Relaxed structures from a DFT study of Ag on Pt's site in free-standing monolayer 1T-PtSe2

They can include metastable forms and reference structures, such as a clean host or a free molecule. Learned potentials proposed many of the starting structures, and made any amorphous part.

A slab (AgPt24Se50, charge -1, net moment 2 μB), relaxed in HSE06:
75
Lattice="18.4601 0 0 -9.23 15.9869 0 0 0 19" pbc="T T F"
Se 1.971 1.138 8.143
Se 16.489 1.138 8.143
Se 9.23 13.711 8.143
Se 5.554 1.076 8.191
Se 9.23 1.076 8.191
Se 12.906 1.076 8.191
Se 0 4.269 8.203
Se 3.709 4.272 8.191
Se 7.39 4.266 8.2
Se 11.07 4.266 8.2
Se 14.751 4.272 8.191
Se -1.851 7.46 8.194
Se 1.851 7.46 8.194
Se 5.547 7.455 8.191
Se 9.23 7.454 8.2
Se 12.913 7.455 8.191
Se 7.385 10.638 8.191
Se 11.076 10.639 8.191
Se -3.695 10.654 8.194
Se 0 10.658 8.187
Se 3.695 10.654 8.194
Se -5.533 13.852 8.203
Se -1.844 13.86 8.194
Se 1.844 13.86 8.194
Se 5.533 13.852 8.203
Ag 0 0 9.501
Pt 3.717 0 9.5
Pt 7.39 0 9.499
Pt 11.07 0 9.499
Pt 14.743 0 9.5
Pt -1.859 3.22 9.5
Pt 1.859 3.22 9.5
Pt 5.543 3.2 9.501
Pt 9.23 3.198 9.505
Pt 12.917 3.2 9.501
Pt -3.695 6.4 9.5
Pt 0 6.401 9.498
Pt 3.695 6.4 9.499
Pt 7.385 6.394 9.505
Pt 11.075 6.394 9.505
Pt -5.535 9.587 9.5
Pt -1.845 9.593 9.494
Pt 1.845 9.593 9.494
Pt 5.535 9.587 9.499
Pt 9.23 9.586 9.501
Pt -7.371 12.767 9.5
Pt -3.687 12.787 9.498
Pt 0 12.789 9.494
Pt 3.687 12.787 9.498
Pt 7.371 12.767 9.5
Se 3.697 2.135 10.796
Se 7.386 2.127 10.805
Se 11.074 2.127 10.805
Se 14.763 2.134 10.796
Se -1.845 5.349 10.808
Se 1.846 5.349 10.808
Se 5.536 5.333 10.805
Se 9.23 5.329 10.812
Se 12.925 5.333 10.805
Se -3.683 8.532 10.808
Se 0 8.533 10.799
Se 3.683 8.532 10.807
Se 7.379 8.526 10.805
Se 11.081 8.526 10.805
Se -5.521 11.714 10.808
Se -1.84 11.72 10.799
Se 1.84 11.72 10.799
Se 5.521 11.714 10.808
Se 9.23 11.717 10.796
Se -3.675 14.911 10.808
Se 0 14.911 10.807
Se 3.675 14.911 10.808
Se 0 2.277 10.857
Se -7.258 14.848 10.857
Se 7.258 14.848 10.856

A slab (AgPt24Se50, charge -1), relaxed in HSE06:
75
Lattice="18.4601 0 0 -9.23 15.9869 0 0 0 19" pbc="T T F"
Se 16.267 1.266 7.925
Se 1.912 1.037 8.243
Se 5.545 1.077 8.205
Se 9.231 1.08 8.184
Se 12.884 1.071 8.162
Se 0.007 4.264 8.172
Se 3.7 4.254 8.207
Se 7.375 4.268 8.209
Se 11.05 4.278 8.182
Se 14.745 4.294 8.162
Se -1.853 7.463 8.188
Se 1.854 7.457 8.182
Se 5.541 7.459 8.203
Se 9.221 7.466 8.209
Se 12.91 7.453 8.184
Se 11.07 10.647 8.205
Se -3.691 10.66 8.216
Se 0.004 10.656 8.187
Se 3.699 10.653 8.182
Se 7.396 10.655 8.208
Se 5.541 13.849 8.172
Se 9.288 13.813 8.243
Se -1.847 13.853 8.216
Se 1.84 13.86 8.189
Se -5.525 13.848 8.264
Pt 14.733 0.019 9.437
Pt 16.58 3.219 9.436
Ag -0.001 0.001 9.499
Pt 11.066 0.003 9.491
Pt 1.847 3.198 9.499
Pt 5.537 3.196 9.52
Pt 9.224 3.202 9.5
Pt 12.907 3.206 9.46
Pt 0 6.393 9.479
Pt 3.69 6.392 9.5
Pt 7.379 6.397 9.513
Pt 11.069 6.398 9.5
Pt 14.76 6.402 9.491
Pt -5.53 9.585 9.508
Pt -1.839 9.589 9.499
Pt 1.851 9.589 9.486
Pt 5.54 9.595 9.5
Pt 9.23 9.594 9.52
Pt -3.677 12.781 9.539
Pt 0.007 12.785 9.499
Pt 3.693 12.79 9.479
Pt 7.384 12.789 9.5
Pt -1.836 15.984 9.508
Pt -7.35 12.768 9.563
Pt -5.502 15.968 9.563
Se 14.755 2.139 10.735
Se 3.69 2.138 10.827
Se 7.39 2.126 10.811
Se 11.078 2.134 10.783
Se -0.058 2.174 10.756
Se -1.84 5.34 10.794
Se 1.834 5.331 10.791
Se 5.531 5.334 10.817
Se 9.226 5.331 10.812
Se 12.921 5.327 10.783
Se -3.68 8.534 10.815
Se 0.009 8.521 10.79
Se 3.69 8.528 10.796
Se 7.376 8.53 10.817
Se 11.084 8.524 10.811
Se -5.515 11.693 10.837
Se -1.82 11.709 10.818
Se 1.855 11.718 10.79
Se 5.53 11.733 10.791
Se 9.223 11.723 10.827
Se -3.654 14.916 10.837
Se 0 14.907 10.815
Se 3.686 14.91 10.794
Se 7.319 14.95 10.756
Se -7.036 14.72 11.075

A slab (AgPt24Se50, charge -1), relaxed in HSE06:
75
Lattice="18.4601 0 0 -9.23 15.9869 0 0 0 19" pbc="T T F"
Se 16.452 1.201 8.09
Se 9.267 13.654 8.095
Se 1.881 1.085 8.242
Se 5.539 1.077 8.208
Se 9.228 1.074 8.196
Se 12.903 1.077 8.184
Se 0.004 4.272 8.218
Se 3.702 4.258 8.208
Se 7.379 4.26 8.211
Se 11.062 4.265 8.197
Se 14.747 4.283 8.184
Se 9.225 7.448 8.197
Se -1.85 7.463 8.201
Se 1.85 7.459 8.198
Se 5.544 7.455 8.196
Se 12.908 7.452 8.184
Se 7.384 10.636 8.184
Se 11.082 10.63 8.184
Se -3.692 10.654 8.201
Se 0.003 10.659 8.187
Se 3.697 10.652 8.185
Se -5.528 13.854 8.219
Se -1.845 13.859 8.199
Se 1.844 13.863 8.185
Se 5.538 13.855 8.173
Ag -0.001 0 9.498
Pt 11.073 0.002 9.495
Pt 14.749 0.01 9.469
Pt -1.864 3.228 9.499
Pt 1.847 3.218 9.53
Pt 5.536 3.196 9.521
Pt 9.226 3.196 9.508
Pt 12.914 3.203 9.492
Pt -3.699 6.407 9.5
Pt -0.001 6.404 9.508
Pt 3.692 6.398 9.506
Pt 7.381 6.392 9.508
Pt 11.071 6.392 9.501
Pt -5.531 9.58 9.5
Pt -1.841 9.595 9.499
Pt 1.849 9.595 9.492
Pt 5.538 9.589 9.495
Pt 9.231 9.583 9.492
Pt -7.366 12.758 9.501
Pt -3.684 12.784 9.509
Pt 0.004 12.79 9.493
Pt 3.694 12.791 9.48
Pt 7.383 12.769 9.47
Pt -5.519 15.977 9.531
Pt -1.843 15.985 9.506
Se 3.692 2.132 10.827
Se 7.387 2.124 10.816
Se 11.076 2.128 10.802
Se 14.759 2.133 10.782
Se 5.533 5.335 10.816
Se 9.227 5.328 10.813
Se 12.922 5.333 10.799
Se -1.852 5.357 10.816
Se 1.846 5.351 10.816
Se -3.678 8.535 10.816
Se 0.005 8.539 10.803
Se 3.686 8.532 10.805
Se 7.381 8.528 10.802
Se 11.08 8.524 10.799
Se -5.517 11.704 10.816
Se -1.832 11.722 10.804
Se 1.851 11.726 10.79
Se 5.528 11.729 10.792
Se 9.227 11.715 10.783
Se -3.673 14.91 10.816
Se 0.002 14.913 10.805
Se 3.691 14.91 10.792
Se 7.35 14.902 10.756
Se -0.037 2.333 10.905
Se -7.222 14.786 10.91

A slab (AgPt24Se50, charge -2, net moment 1 μB), relaxed in r2SCAN+rVV10:
75
Lattice="18.4222 0 0 -9.2111 15.9541 0 0 0 19" pbc="T T F"
Se 16.317 1.216 7.992
Se 1.958 1.095 8.154
Se 5.535 1.072 8.177
Se 9.212 1.084 8.157
Se 12.873 1.073 8.152
Se 3.696 4.25 8.177
Se 0.003 4.251 8.171
Se 7.366 4.258 8.185
Se 11.038 4.264 8.17
Se 14.719 4.269 8.152
Se -1.851 7.446 8.172
Se 1.851 7.441 8.169
Se 5.538 7.439 8.169
Se 9.207 7.446 8.185
Se 12.878 7.434 8.157
Se -3.687 10.633 8.188
Se 0.003 10.635 8.163
Se 3.692 10.63 8.169
Se 7.379 10.628 8.177
Se 11.05 10.624 8.177
Se 9.241 13.71 8.153
Se -5.52 13.823 8.214
Se -1.841 13.831 8.188
Se 1.837 13.834 8.172
Se 5.531 13.826 8.171
Ag -0.001 0.001 9.499
Pt 11.04 0.002 9.495
Pt 14.712 0.01 9.47
Pt 1.846 3.196 9.5
Pt 5.526 3.189 9.512
Pt 9.208 3.194 9.503
Pt 12.888 3.195 9.48
Pt 16.559 3.209 9.47
Pt -0.001 6.38 9.489
Pt 3.687 6.384 9.501
Pt 7.367 6.383 9.51
Pt 11.049 6.383 9.503
Pt 14.73 6.393 9.495
Pt -5.518 9.562 9.507
Pt -1.837 9.571 9.498
Pt 1.845 9.571 9.491
Pt 5.525 9.569 9.5
Pt 9.212 9.574 9.512
Pt -7.347 12.745 9.531
Pt -3.677 12.759 9.521
Pt 0.004 12.76 9.498
Pt 3.686 12.765 9.489
Pt 7.366 12.757 9.5
Pt -5.5 15.944 9.531
Pt -1.828 15.952 9.506
Se 3.68 2.128 10.83
Se 7.374 2.119 10.829
Se 11.053 2.123 10.813
Se 14.731 2.131 10.787
Se -0.03 2.243 10.847
Se -1.838 5.329 10.824
Se 1.833 5.325 10.824
Se 5.52 5.323 10.832
Se 9.209 5.319 10.838
Se 12.899 5.321 10.814
Se -3.666 8.52 10.845
Se 0.005 8.508 10.816
Se 3.674 8.515 10.832
Se 7.361 8.513 10.832
Se 11.063 8.508 10.829
Se -5.508 11.685 10.849
Se -1.826 11.69 10.832
Se 1.846 11.696 10.816
Se 5.516 11.704 10.824
Se 9.209 11.703 10.83
Se -3.662 14.881 10.849
Se 0 14.87 10.845
Se 3.677 14.881 10.824
Se 7.254 14.858 10.847
Se -7.105 14.738 11.008

A slab (AgPt24Se50, charge -2, net moment 3 μB), relaxed in r2SCAN+rVV10:
75
Lattice="18.4222 0 0 -9.2111 15.9541 0 0 0 19" pbc="T T F"
Se 1.957 1.128 8.119
Se 16.462 1.131 8.122
Se 9.211 13.696 8.119
Se 5.536 1.076 8.177
Se 9.21 1.071 8.177
Se 12.884 1.077 8.179
Se -0.003 4.253 8.174
Se 3.699 4.257 8.171
Se 7.371 4.258 8.197
Se 11.05 4.257 8.197
Se 14.721 4.257 8.177
Se 5.53 7.445 8.164
Se 9.21 7.441 8.196
Se 12.889 7.444 8.172
Se -1.835 7.451 8.158
Se 1.834 7.45 8.159
Se -3.688 10.637 8.16
Se 0 10.633 8.162
Se 3.681 10.638 8.161
Se 7.375 10.623 8.171
Se 11.046 10.622 8.175
Se -5.53 13.829 8.176
Se -1.845 13.829 8.16
Se 1.842 13.822 8.159
Se 5.527 13.831 8.176
Ag -0.001 0.001 9.5
Pt 3.702 0 9.501
Pt 14.717 0.001 9.503
Pt -1.853 3.208 9.502
Pt 1.851 3.208 9.498
Pt 5.526 3.195 9.51
Pt 9.211 3.185 9.515
Pt 12.894 3.194 9.514
Pt -3.689 6.389 9.502
Pt -0.003 6.384 9.49
Pt 3.691 6.386 9.497
Pt 7.358 6.388 9.515
Pt 11.06 6.386 9.515
Pt -5.524 9.568 9.501
Pt -1.851 9.569 9.487
Pt 1.845 9.571 9.486
Pt 5.525 9.565 9.497
Pt 9.209 9.571 9.51
Pt -7.36 12.748 9.5
Pt 7.359 12.748 9.499
Pt -3.683 12.763 9.491
Pt -0.001 12.776 9.488
Pt 3.681 12.765 9.491
Pt -1.836 15.951 9.503
Pt 1.834 15.951 9.504
Se 3.68 2.127 10.825
Se 7.368 2.128 10.84
Se 11.052 2.136 10.845
Se 14.74 2.127 10.83
Se -1.837 5.333 10.827
Se 1.837 5.333 10.823
Se 5.53 5.315 10.843
Se 9.215 5.314 10.84
Se 12.885 5.313 10.847
Se -3.681 8.514 10.832
Se -0.002 8.513 10.805
Se 3.677 8.514 10.823
Se 7.369 8.511 10.84
Se 11.054 8.511 10.839
Se -5.512 11.699 10.827
Se -1.84 11.699 10.806
Se 1.837 11.699 10.805
Se 5.511 11.697 10.824
Se 9.21 11.703 10.824
Se -3.677 14.878 10.828
Se -0.003 14.888 10.838
Se 3.675 14.879 10.83
Se 0 2.26 10.88
Se -7.256 14.825 10.881
Se 7.255 14.824 10.881

A slab (AgPt24Se50, charge -2, net moment 1 μB), relaxed in HSE06:
75
Lattice="18.4601 0 0 -9.23 15.9869 0 0 0 19" pbc="T T F"
Se 16.301 1.246 7.98
Se 1.977 1.099 8.185
Se 5.554 1.079 8.204
Se 9.229 1.088 8.185
Se 12.885 1.079 8.169
Se 0.005 4.262 8.189
Se 3.712 4.263 8.202
Se 7.382 4.269 8.215
Se 11.053 4.276 8.195
Se 14.738 4.289 8.169
Se 12.903 7.45 8.185
Se -1.856 7.461 8.19
Se 1.857 7.456 8.187
Se 5.551 7.453 8.197
Se 9.224 7.46 8.215
Se 7.394 10.642 8.202
Se 11.072 10.638 8.204
Se -3.695 10.656 8.211
Se 0.003 10.656 8.182
Se 3.701 10.651 8.187
Se 9.266 13.728 8.187
Se -1.846 13.859 8.211
Se 1.841 13.864 8.19
Se 5.541 13.852 8.189
Se -5.529 13.85 8.25
Ag -0.001 0 9.494
Pt 11.062 0.002 9.495
Pt 14.729 0.013 9.458
Pt 1.852 3.207 9.5
Pt 5.538 3.197 9.519
Pt 9.226 3.201 9.51
Pt 12.911 3.204 9.478
Pt 16.584 3.224 9.457
Pt 0 6.394 9.485
Pt 3.694 6.397 9.503
Pt 7.382 6.396 9.519
Pt 11.071 6.397 9.51
Pt 14.76 6.406 9.496
Pt -5.529 9.581 9.51
Pt -1.84 9.59 9.496
Pt 1.849 9.59 9.487
Pt 5.537 9.589 9.503
Pt 9.231 9.593 9.519
Pt -7.354 12.763 9.545
Pt -3.681 12.783 9.527
Pt 0.005 12.786 9.496
Pt 3.692 12.79 9.486
Pt 7.378 12.78 9.502
Pt -5.499 15.975 9.544
Pt -1.832 15.985 9.51
Se 3.688 2.135 10.813
Se 7.389 2.123 10.815
Se 11.077 2.127 10.795
Se 14.76 2.136 10.753
Se -0.037 2.257 10.812
Se -1.841 5.348 10.8
Se 1.836 5.344 10.802
Se 5.529 5.336 10.818
Se 9.228 5.33 10.825
Se 12.926 5.331 10.795
Se -3.672 8.537 10.822
Se 0.006 8.527 10.791
Se 3.68 8.533 10.808
Se 7.374 8.531 10.818
Se 11.086 8.526 10.816
Se -5.509 11.699 10.835
Se -1.823 11.711 10.811
Se 1.849 11.718 10.791
Se 5.52 11.724 10.802
Se 9.226 11.726 10.814
Se -3.656 14.908 10.835
Se 0.001 14.899 10.822
Se 3.678 14.908 10.8
Se 7.255 14.889 10.814
Se -7.075 14.743 11.02

A slab (AgPt24Se50, charge +1, net moment 2 μB), relaxed in HSE06:
75
Lattice="18.4601 0 0 -9.23 15.9869 0 0 0 19" pbc="T T F"
Se 16.309 1.242 7.944
Se 12.887 1.074 8.14
Se 14.744 4.29 8.14
Se 1.897 1.055 8.225
Se 5.513 1.057 8.228
Se 9.218 1.059 8.192
Se 0.018 4.273 8.159
Se 3.696 4.258 8.204
Se 7.372 4.259 8.195
Se 11.057 4.274 8.166
Se -1.845 7.472 8.19
Se 1.849 7.466 8.195
Se 5.535 7.462 8.197
Se 9.227 7.473 8.195
Se 12.922 7.475 8.192
Se -3.69 10.669 8.224
Se -0.003 10.659 8.209
Se 3.689 10.653 8.195
Se 7.391 10.657 8.204
Se 11.071 10.684 8.228
Se -1.854 13.848 8.223
Se 1.837 13.849 8.19
Se 5.539 13.835 8.159
Se 9.265 13.816 8.225
Se -5.527 13.849 8.255
Pt 14.753 0.018 9.419
Pt 12.91 3.205 9.449
Pt 16.591 3.202 9.419
Ag -0.001 0.001 9.499
Pt 7.385 0.001 9.515
Pt 11.075 -0.001 9.485
Pt 1.852 3.208 9.5
Pt 5.537 3.199 9.515
Pt 9.227 3.199 9.486
Pt -3.691 6.396 9.485
Pt 0.002 6.395 9.485
Pt 3.693 6.396 9.5
Pt 7.383 6.396 9.495
Pt 11.073 6.397 9.486
Pt -5.539 9.591 9.515
Pt -1.843 9.59 9.513
Pt 1.847 9.591 9.504
Pt 5.538 9.591 9.5
Pt 9.228 9.592 9.515
Pt 0.004 12.788 9.513
Pt 3.693 12.788 9.485
Pt 7.378 12.779 9.5
Pt -7.361 12.785 9.581
Pt -3.679 12.782 9.55
Pt -5.523 15.969 9.581
Se 14.757 2.138 10.745
Se 7.393 2.138 10.809
Se 11.084 2.139 10.776
Se -0.034 2.172 10.775
Se 3.691 2.152 10.841
Se -1.841 5.303 10.772
Se 1.839 5.329 10.796
Se 5.541 5.334 10.805
Se 9.233 5.327 10.79
Se 12.92 5.318 10.776
Se -3.692 8.512 10.807
Se 0.003 8.514 10.804
Se 3.695 8.525 10.803
Se 7.381 8.521 10.805
Se 11.075 8.515 10.809
Se -1.827 11.713 10.833
Se 1.858 11.728 10.804
Se 5.534 11.729 10.796
Se 9.212 11.714 10.841
Se 0.012 14.928 10.807
Se 3.717 14.93 10.772
Se 7.332 14.931 10.775
Se -5.513 11.697 10.86
Se -3.656 14.913 10.86
Se -7.078 14.745 11.056

A slab (AgPt24Se50, net moment 1 μB), relaxed in HSE06:
75
Lattice="18.4601 0 0 -9.23 15.9869 0 0 0 19" pbc="T T F"
Se 16.439 1.167 8.059
Se 1.904 1.062 8.211
Se 5.541 1.07 8.198
Se 9.227 1.069 8.186
Se 12.897 1.071 8.171
Se 0.005 4.27 8.177
Se 3.696 4.259 8.196
Se 7.379 4.265 8.192
Se 11.062 4.271 8.179
Se 14.751 4.282 8.171
Se -1.848 7.464 8.19
Se 1.848 7.462 8.188
Se 5.537 7.462 8.193
Se 9.226 7.464 8.193
Se 12.918 7.461 8.187
Se -3.688 10.658 8.205
Se 0.002 10.657 8.194
Se 3.693 10.656 8.188
Se 7.39 10.657 8.197
Se 11.075 10.653 8.199
Se -5.525 13.848 8.227
Se 5.535 13.848 8.177
Se 9.262 13.806 8.212
Se -1.845 13.852 8.205
Se 1.842 13.856 8.19
Ag 0.002 -0.001 9.502
Pt 7.39 -0.001 9.501
Pt 11.07 0.002 9.49
Pt 14.743 0.01 9.462
Pt 1.851 3.206 9.496
Pt 5.54 3.199 9.502
Pt 9.226 3.2 9.491
Pt 12.909 3.205 9.473
Pt 16.592 3.214 9.461
Pt -3.696 6.399 9.49
Pt 0 6.397 9.487
Pt 3.691 6.394 9.494
Pt 7.382 6.396 9.496
Pt 11.072 6.397 9.491
Pt -5.534 9.588 9.501
Pt -1.842 9.59 9.5
Pt 1.848 9.591 9.494
Pt 5.538 9.593 9.495
Pt 9.23 9.59 9.503
Pt -7.363 12.772 9.531
Pt -3.68 12.783 9.519
Pt 0.004 12.787 9.5
Pt 3.69 12.789 9.488
Pt 7.379 12.78 9.496
Pt -5.512 15.977 9.53
Se 3.697 2.14 10.814
Se 7.388 2.132 10.801
Se 11.074 2.135 10.787
Se 14.754 2.14 10.767
Se -0.032 2.184 10.785
Se -1.844 5.333 10.792
Se 1.84 5.331 10.793
Se 5.537 5.332 10.801
Se 9.228 5.33 10.796
Se 12.918 5.329 10.787
Se -3.687 8.525 10.804
Se 0.005 8.522 10.797
Se 3.693 8.526 10.796
Se 7.381 8.525 10.802
Se 11.078 8.522 10.801
Se -5.521 11.704 10.82
Se -1.832 11.716 10.812
Se 1.852 11.722 10.797
Se 5.533 11.728 10.794
Se 9.225 11.715 10.815
Se -3.666 14.917 10.82
Se 0.004 14.918 10.804
Se 3.69 14.918 10.792
Se 7.323 14.923 10.785
Se -7.199 14.815 10.941

A slab (AgPt24Se50, net moment 1 μB), relaxed in HSE06:
75
Lattice="18.4601 0 0 -9.23 15.9869 0 0 0 19" pbc="T T F"
Se 9.23 13.649 8.057
Se 1.873 1.12 8.213
Se 5.537 1.073 8.201
Se 9.231 1.065 8.2
Se 12.923 1.072 8.204
Se 16.585 1.121 8.215
Se -0.001 4.279 8.233
Se 3.696 4.264 8.205
Se 7.383 4.257 8.2
Se 11.077 4.257 8.2
Se 14.764 4.264 8.207
Se 9.23 7.443 8.185
Se -1.844 7.463 8.211
Se 1.844 7.463 8.21
Se 5.539 7.455 8.192
Se 12.921 7.455 8.192
Se 7.375 10.634 8.174
Se 11.085 10.633 8.173
Se -3.689 10.654 8.193
Se 0 10.66 8.198
Se 3.69 10.654 8.194
Se -5.529 13.856 8.178
Se -1.843 13.858 8.192
Se 1.844 13.858 8.193
Se 5.529 13.857 8.181
Ag 0 0 9.499
Pt 3.703 0 9.498
Pt 7.383 0 9.5
Pt 11.077 0 9.501
Pt 14.758 0 9.502
Pt -1.85 3.225 9.538
Pt 1.85 3.224 9.536
Pt 5.54 3.198 9.509
Pt 9.23 3.195 9.503
Pt 12.92 3.198 9.511
Pt -3.694 6.401 9.508
Pt 0 6.409 9.525
Pt 3.694 6.401 9.507
Pt 7.384 6.39 9.497
Pt 11.076 6.39 9.497
Pt -5.536 9.586 9.494
Pt -1.846 9.597 9.505
Pt 1.846 9.597 9.505
Pt 5.536 9.586 9.494
Pt 9.23 9.578 9.476
Pt -3.69 12.789 9.49
Pt 0 12.792 9.498
Pt 3.69 12.789 9.492
Pt 7.38 12.763 9.464
Pt 11.08 12.762 9.462
Se 3.701 2.13 10.819
Se 7.386 2.129 10.808
Se 11.073 2.129 10.809
Se 14.759 2.131 10.822
Se 5.54 5.333 10.807
Se 9.23 5.327 10.803
Se 12.92 5.333 10.808
Se -1.855 5.354 10.828
Se 1.855 5.353 10.827
Se -3.691 8.532 10.809
Se 0 8.544 10.817
Se 3.691 8.532 10.809
Se 7.386 8.524 10.791
Se 11.074 8.524 10.791
Se -5.534 11.724 10.794
Se -1.847 11.73 10.801
Se 1.847 11.73 10.801
Se 5.534 11.724 10.795
Se 9.231 11.708 10.767
Se -7.355 14.867 10.785
Se -3.694 14.915 10.797
Se 0 14.922 10.801
Se 3.693 14.914 10.799
Se 7.357 14.868 10.786
Se 0 2.337 10.943

A slab (AgPt24Se50, charge -1), relaxed in HSE06:
75
Lattice="18.4601 0 0 -9.23 15.9869 0 0 0 19" pbc="T T F"
Se 16.268 1.266 7.923
Se 1.912 1.036 8.244
Se 5.545 1.076 8.207
Se 9.23 1.08 8.185
Se 12.883 1.071 8.161
Se 0.007 4.265 8.171
Se 3.701 4.254 8.208
Se 7.375 4.268 8.211
Se 11.05 4.279 8.183
Se 14.744 4.294 8.161
Se -1.854 7.464 8.189
Se 1.854 7.457 8.182
Se 5.541 7.459 8.204
Se 9.221 7.466 8.211
Se 12.91 7.454 8.185
Se 11.07 10.647 8.208
Se -3.691 10.66 8.218
Se 0.003 10.656 8.187
Se 3.699 10.652 8.182
Se 7.397 10.655 8.209
Se 5.541 13.848 8.172
Se 9.289 13.813 8.246
Se -1.848 13.853 8.217
Se 1.84 13.86 8.189
Se -5.525 13.848 8.267
Pt 14.733 0.019 9.435
Pt 16.58 3.218 9.434
Ag 0 0 9.5
Pt 11.066 0.003 9.491
Pt 1.847 3.198 9.499
Pt 5.537 3.196 9.521
Pt 9.224 3.202 9.501
Pt 12.907 3.206 9.46
Pt 0 6.393 9.479
Pt 3.69 6.392 9.5
Pt 7.38 6.397 9.515
Pt 11.069 6.398 9.501
Pt 14.761 6.402 9.491
Pt -5.53 9.585 9.511
Pt -1.839 9.589 9.5
Pt 1.851 9.59 9.487
Pt 5.54 9.595 9.501
Pt 9.23 9.594 9.522
Pt -3.677 12.781 9.541
Pt 0.006 12.785 9.5
Pt 3.693 12.791 9.479
Pt 7.384 12.789 9.5
Pt -1.836 15.984 9.51
Pt -7.35 12.769 9.566
Pt -5.503 15.968 9.565
Se 14.755 2.139 10.734
Se 3.689 2.139 10.828
Se 7.39 2.126 10.812
Se 11.078 2.133 10.784
Se -0.059 2.173 10.754
Se -1.84 5.339 10.793
Se 1.834 5.331 10.792
Se 5.531 5.334 10.818
Se 9.227 5.331 10.814
Se 12.922 5.326 10.784
Se -3.679 8.533 10.817
Se 0.009 8.521 10.79
Se 3.689 8.528 10.797
Se 7.376 8.53 10.819
Se 11.084 8.524 10.813
Se -5.514 11.693 10.84
Se -1.82 11.709 10.819
Se 1.855 11.719 10.79
Se 5.53 11.733 10.792
Se 9.223 11.723 10.829
Se -3.653 14.916 10.839
Se 0 14.907 10.816
Se 3.686 14.911 10.793
Se 7.318 14.951 10.755
Se -7.038 14.722 11.077

A slab (AgPt24Se50, charge +1), relaxed in rev-vdW-DF2:
75
Lattice="18.5935 0 0 -9.2967 16.1024 0 0 0 19" pbc="T T F"
Se 1.913 1.105 8.159
Se 5.579 1.074 8.172
Se 9.297 1.068 8.171
Se 13.014 1.075 8.172
Se 16.68 1.105 8.158
Se 0 4.308 8.167
Se 3.72 4.295 8.172
Se 7.437 4.293 8.163
Se 11.157 4.293 8.163
Se 14.873 4.294 8.172
Se -1.858 7.519 8.178
Se 1.858 7.519 8.179
Se 5.573 7.517 8.171
Se 9.297 7.516 8.162
Se 13.02 7.517 8.17
Se -3.713 10.734 8.178
Se 0 10.735 8.184
Se 3.713 10.734 8.178
Se 7.438 10.734 8.171
Se 11.156 10.734 8.172
Se -5.566 13.949 8.166
Se 5.566 13.949 8.166
Se 9.297 13.894 8.159
Se -1.856 13.951 8.179
Se 1.856 13.951 8.178
Ag 0 0 9.5
Pt 3.734 0 9.5
Pt 7.439 0 9.499
Pt 11.154 0 9.499
Pt 14.859 0 9.499
Pt -1.867 3.234 9.5
Pt 1.867 3.234 9.5
Pt 5.583 3.223 9.496
Pt 9.297 3.221 9.49
Pt 13.01 3.224 9.496
Pt -3.719 6.442 9.499
Pt 0 6.447 9.503
Pt 3.72 6.442 9.5
Pt 7.438 6.441 9.49
Pt 11.156 6.441 9.49
Pt -5.577 9.66 9.498
Pt -1.859 9.662 9.508
Pt 1.859 9.662 9.508
Pt 5.577 9.66 9.499
Pt 9.297 9.656 9.495
Pt -7.43 12.869 9.5
Pt -3.713 12.879 9.503
Pt 0 12.881 9.508
Pt 3.713 12.879 9.503
Pt 7.43 12.869 9.499
Se 0 2.21 10.842
Se 3.732 2.154 10.833
Se 7.441 2.151 10.82
Se 11.153 2.151 10.82
Se 14.862 2.154 10.833
Se -1.859 5.37 10.827
Se 1.859 5.369 10.827
Se 5.584 5.368 10.82
Se 9.297 5.368 10.813
Se 13.01 5.369 10.82
Se -3.724 8.585 10.826
Se 0 8.587 10.835
Se 3.724 8.586 10.827
Se 7.439 8.583 10.819
Se 11.154 8.583 10.819
Se -5.576 11.807 10.826
Se -1.86 11.809 10.835
Se 1.86 11.809 10.835
Se 5.576 11.807 10.826
Se 9.297 11.794 10.833
Se -7.384 14.998 10.841
Se -3.717 15.028 10.827
Se 0 15.034 10.827
Se 3.717 15.028 10.827
Se 7.383 14.998 10.841

A slab (AgPt24Se50, net moment 1 μB), relaxed in rev-vdW-DF2:
75
Lattice="18.5935 0 0 -9.2967 16.1024 0 0 0 19" pbc="T T F"
Se 16.568 1.17 8.05
Se 1.922 1.075 8.181
Se 5.581 1.077 8.179
Se 9.294 1.077 8.169
Se 12.996 1.078 8.158
Se 0.003 4.301 8.161
Se 3.723 4.29 8.178
Se 7.433 4.296 8.176
Se 11.145 4.3 8.164
Se 14.862 4.309 8.158
Se -1.862 7.518 8.173
Se 1.862 7.515 8.171
Se 5.577 7.515 8.176
Se 9.293 7.517 8.176
Se 13.011 7.515 8.169
Se -3.716 10.734 8.186
Se 0.002 10.734 8.176
Se 3.719 10.733 8.171
Se 7.443 10.734 8.178
Se 11.155 10.731 8.18
Se -5.565 13.948 8.2
Se 5.574 13.949 8.162
Se 9.327 13.9 8.182
Se -1.857 13.953 8.186
Se 1.855 13.956 8.173
Ag 0.001 -0.001 9.499
Pt 7.443 -0.002 9.506
Pt 11.15 0.001 9.496
Pt 14.855 0.008 9.474
Pt 1.865 3.229 9.499
Pt 5.58 3.221 9.507
Pt 9.293 3.223 9.497
Pt 13.005 3.227 9.483
Pt 16.717 3.234 9.474
Pt -3.723 6.445 9.496
Pt 0 6.443 9.494
Pt 3.718 6.44 9.5
Pt 7.435 6.442 9.502
Pt 11.152 6.443 9.497
Pt -5.574 9.657 9.507
Pt -1.856 9.66 9.505
Pt 1.861 9.66 9.5
Pt 5.579 9.662 9.501
Pt 9.297 9.659 9.508
Pt -7.42 12.868 9.527
Pt -3.708 12.876 9.52
Pt 0.003 12.88 9.506
Pt 3.717 12.881 9.494
Pt 7.432 12.873 9.5
Pt -5.558 16.095 9.527
Se 7.441 2.147 10.829
Se 11.154 2.15 10.817
Se -0.029 2.2 10.817
Se 3.722 2.154 10.839
Se 14.862 2.154 10.802
Se -1.857 5.371 10.822
Se 1.854 5.368 10.822
Se 5.577 5.37 10.83
Se 9.295 5.368 10.826
Se 13.012 5.368 10.817
Se -3.714 8.588 10.834
Se 0.004 8.585 10.826
Se 3.72 8.587 10.825
Se 7.435 8.587 10.83
Se 11.158 8.585 10.829
Se -5.565 11.794 10.845
Se -1.848 11.802 10.839
Se 1.864 11.807 10.826
Se 5.574 11.813 10.823
Se 9.293 11.802 10.84
Se -3.7 15.025 10.845
Se 0.003 15.025 10.834
Se 3.717 15.026 10.823
Se 7.377 15.028 10.818
Se -7.273 14.934 10.95
